Relaxed surfaces of BiKRe2O6 (Pmn21)

Miller indices refer to the conventional cell with roughly a = 8.1 Å, b = 5.6 Å, c = 5.6 Å. A slab's termination, or an adsorbate's site, needn't be the most stable one. Unless it was free, the lattice is the bulk crystal's, which may come from another functional.

A (111) slab (6 Bi, 6 K, 36 O and 12 Re atoms, net moment 4 μB), relaxed in r2SCAN+rVV10 with the first 23 atoms held:
60
Lattice="7.8946 0 0 3.94 8.9778 0 0 0 26.0506" pbc="T T F"
O 11.256 7.832 10.997
K 9.064 3.253 11.18
O 7.255 7.671 11.325
Bi 5.128 3.093 11.508
O 5.142 0.82 11.773
Re 3.106 0.604 11.985
O 2.935 5.135 12.048
Re 7.149 0.579 12.079
O 7.431 5.17 12.058
O 1.19 0.548 12.25
O 3.319 2.497 12.725
O 6.901 2.473 12.773
K 5.085 6.888 12.924
Bi 8.667 6.892 12.916
O 5.142 4.277 13.465
Re 3.106 4.242 13.766
Re 7.149 4.183 13.843
O 7.431 8.626 13.75
O 10.829 8.655 13.771
O 9.084 4.067 13.973
O 7.316 6.096 14.542
K 5.124 1.518 14.725
O 3.315 5.935 14.871
Bi 6.941 4.094 6.316
O 7.219 0.888 7.714
Re 7.092 2.626 8.416
O 1.321 2.596 8.6
O 3.323 7.027 8.614
O 5.036 2.472 8.686
O 6.943 6.805 8.68
K 8.974 8.54 8.834
Re 3.167 2.629 8.929
O 3.192 4.423 9.112
Bi 4.49 8.723 9.08
O 7.094 4.218 9.514
O 3.027 1.143 10.022
Re 7.105 5.934 10.176
O 9.092 6.057 10.174
O 7.344 1.378 10.276
Re 3.159 6.018 10.255
O 5.17 5.849 10.442
Bi 1.111 1.535 14.714
O 5.158 8.173 15.327
O 7.01 3.176 15.468
O 3.472 3.356 15.514
Re 11.002 7.849 15.58
Re 7.128 7.841 15.684
O 9.037 7.753 15.747
O 3.153 0.612 16.459
O 7.051 0.633 16.56
Bi 4.429 5.04 16.71
Re 2.423 2.334 16.931
O 6.705 6.907 17.114
Re 7.83 2.278 17.168
O 3.42 6.866 17.271
K 8.906 5.619 17.533
O 2.972 3.91 17.877
O 7.197 3.666 18.034
O 1.208 1.581 18.384
K 5.054 8.122 18.755
